Relaxed structures from a DFT study of H2O adsorbed on Ge(111), with one H on each top Ge atom

They can include metastable forms and reference structures, such as a clean host or a free molecule. Learned potentials proposed many of the starting structures, and made any amorphous part.

A slab (Ge54H20O), relaxed in r2SCAN+rVV10 with the first 27 atoms held:
75
Lattice="11.9997 0 0 -5.9999 10.3921 0 0 0 27" pbc="T T F"
H 0 0 5
H 4 0 5
H 8 0 5
H -2 3.464 5
H 2 3.464 5
H 6 3.464 5
H -4 6.928 5
H 0 6.928 5
H 4 6.928 5
Ge 0 0 6.541
Ge 4 0 6.541
Ge 8 0 6.541
Ge -2 3.464 6.541
Ge 2 3.464 6.541
Ge 6 3.464 6.541
Ge -4 6.928 6.541
Ge 0 6.928 6.541
Ge 4 6.928 6.541
Ge 0 2.309 7.358
Ge 4 2.309 7.358
Ge 8 2.309 7.358
Ge -2 5.773 7.358
Ge 2 5.773 7.358
Ge 6 5.773 7.358
Ge -4 9.237 7.358
Ge 0 9.237 7.358
Ge 4 9.237 7.358
Ge 0.001 2.306 9.795
Ge 4.003 2.306 9.794
Ge 8.002 2.31 9.799
Ge -2.002 5.77 9.796
Ge 2.002 5.772 9.785
Ge 6.007 5.77 9.796
Ge -3.998 9.235 9.794
Ge 0 9.238 9.795
Ge 4.004 9.238 9.795
Ge 2.004 1.151 10.611
Ge 6.005 1.154 10.621
Ge 10.002 1.154 10.622
Ge 0.005 4.618 10.597
Ge 4.002 4.618 10.596
Ge 8.004 4.614 10.633
Ge -1.997 8.08 10.611
Ge 2.004 8.078 10.596
Ge 6.004 8.079 10.611
Ge 0.005 4.615 13.029
Ge 4.003 4.615 13.028
Ge 2.005 8.072 13.029
Ge 2.005 1.153 13.052
Ge 6.004 1.157 13.067
Ge 10.006 1.156 13.067
Ge 8.004 4.611 13.083
Ge -1.995 8.076 13.051
Ge 6.006 8.076 13.051
Ge -1.979 3.468 13.846
Ge 2.006 3.467 13.82
Ge 5.989 3.469 13.846
Ge -3.993 6.926 13.843
Ge 0.01 6.919 13.82
Ge 4.003 6.919 13.82
Ge -5.991 10.385 13.834
Ge -1.995 10.385 13.834
Ge 2.006 10.372 13.824
H -1.889 3.504 15.38
H 2.008 3.474 15.362
H 5.905 3.505 15.38
H -3.991 6.943 15.385
H 0.022 6.915 15.363
H 3.995 6.914 15.363
H 2.009 10.29 15.367
H -5.984 10.382 15.378
H -1.997 10.381 15.378
O 7.996 2.433 16.562
H 7.251 1.845 16.718
H 8.768 1.885 16.731

A slab (Ge54H20O), relaxed in r2SCAN+rVV10 with the first 27 atoms held:
75
Lattice="11.9997 0 0 -5.9999 10.3921 0 0 0 27" pbc="T T F"
H 0 0 5
H 4 0 5
H 8 0 5
H -2 3.464 5
H 2 3.464 5
H 6 3.464 5
H -4 6.928 5
H 0 6.928 5
H 4 6.928 5
Ge 0 0 6.541
Ge 4 0 6.541
Ge 8 0 6.541
Ge -2 3.464 6.541
Ge 2 3.464 6.541
Ge 6 3.464 6.541
Ge -4 6.928 6.541
Ge 0 6.928 6.541
Ge 4 6.928 6.541
Ge 0 2.309 7.358
Ge 4 2.309 7.358
Ge 8 2.309 7.358
Ge -2 5.773 7.358
Ge 2 5.773 7.358
Ge 6 5.773 7.358
Ge -4 9.237 7.358
Ge 0 9.237 7.358
Ge 4 9.237 7.358
Ge 0 2.306 9.795
Ge 4.002 2.306 9.794
Ge 8.004 2.308 9.798
Ge -2 5.771 9.795
Ge 2.001 5.771 9.786
Ge 6.006 5.771 9.795
Ge -3.998 9.236 9.794
Ge 0 9.237 9.794
Ge 4.004 9.239 9.795
Ge 2.002 1.152 10.612
Ge 6.005 1.153 10.617
Ge 10.002 1.154 10.626
Ge 0.005 4.617 10.601
Ge 4.002 4.618 10.596
Ge 8.004 4.615 10.624
Ge -1.997 8.08 10.612
Ge 2.004 8.078 10.597
Ge 6.004 8.081 10.611
Ge 0.002 4.614 13.035
Ge 3.994 4.62 13.029
Ge 2.003 8.072 13.03
Ge 6.002 1.149 13.063
Ge 2.003 1.153 13.052
Ge 10.008 1.161 13.073
Ge 8.016 4.614 13.071
Ge -1.995 8.077 13.052
Ge 6.006 8.08 13.05
Ge 2.002 3.465 13.824
Ge 5.993 3.471 13.813
Ge -3.995 6.926 13.84
Ge 0.009 6.919 13.824
Ge 4.004 6.924 13.823
Ge -5.992 10.386 13.84
Ge -1.999 10.386 13.836
Ge 2.009 10.373 13.822
Ge -1.979 3.468 13.861
H -1.927 3.497 15.392
H 2.011 3.473 15.366
H 5.911 3.503 15.359
H -3.993 6.934 15.381
H 0.021 6.918 15.366
H 3.997 6.916 15.365
H 1.998 10.286 15.365
H -5.98 10.378 15.382
H -1.996 10.384 15.379
H 7.242 2.778 16.579
H 7.933 1.433 16.723
O 8.098 2.379 16.768

A slab (Ge54H20O), relaxed in r2SCAN+rVV10 with the first 27 atoms held:
75
Lattice="11.9997 0 0 -5.9999 10.3921 0 0 0 27" pbc="T T F"
H 0 0 5
H 4 0 5
H 8 0 5
H -2 3.464 5
H 2 3.464 5
H 6 3.464 5
H -4 6.928 5
H 0 6.928 5
H 4 6.928 5
Ge 0 0 6.541
Ge 4 0 6.541
Ge 8 0 6.541
Ge -2 3.464 6.541
Ge 2 3.464 6.541
Ge 6 3.464 6.541
Ge -4 6.928 6.541
Ge 0 6.928 6.541
Ge 4 6.928 6.541
Ge 0 2.309 7.358
Ge 4 2.309 7.358
Ge 8 2.309 7.358
Ge -2 5.773 7.358
Ge 2 5.773 7.358
Ge 6 5.773 7.358
Ge -4 9.237 7.358
Ge 0 9.237 7.358
Ge 4 9.237 7.358
Ge 0.002 2.305 9.794
Ge 4.004 2.307 9.797
Ge 7.999 2.306 9.794
Ge -2 5.774 9.789
Ge 2.005 5.772 9.795
Ge 6 5.772 9.794
Ge -3.999 9.237 9.794
Ge 0.002 9.239 9.795
Ge 4.002 9.236 9.794
Ge 2.005 1.152 10.616
Ge 6.003 1.153 10.625
Ge 10.002 1.152 10.611
Ge 0.002 4.618 10.598
Ge 4.005 4.614 10.62
Ge 8.004 4.617 10.601
Ge -1.996 8.08 10.605
Ge 2.003 8.081 10.611
Ge 6.003 8.081 10.612
Ge -0.007 4.622 13.033
Ge 8.004 4.617 13.036
Ge -1.997 8.083 13.041
Ge 2.01 1.141 13.058
Ge 6.001 1.152 13.07
Ge 10.003 1.15 13.05
Ge 4.015 4.614 13.065
Ge 2.005 8.081 13.051
Ge 6.006 8.079 13.053
Ge -1.997 3.462 13.824
Ge 1.993 3.464 13.803
Ge 6.021 3.462 13.847
Ge -3.99 6.922 13.826
Ge 0.003 6.927 13.826
Ge 4.006 6.926 13.836
Ge -5.996 10.388 13.836
Ge 2.007 10.388 13.839
Ge -1.991 10.378 13.851
H -1.991 3.468 15.366
H 1.927 3.489 15.354
H 6.064 3.49 15.383
H -3.984 6.916 15.368
H 0.001 6.916 15.368
H 4.009 6.928 15.379
H -2 10.344 15.386
H -5.996 10.387 15.378
H 2.019 10.382 15.38
H 3.184 2.584 16.433
O 3.998 2.222 16.8
H 4.291 2.887 17.43
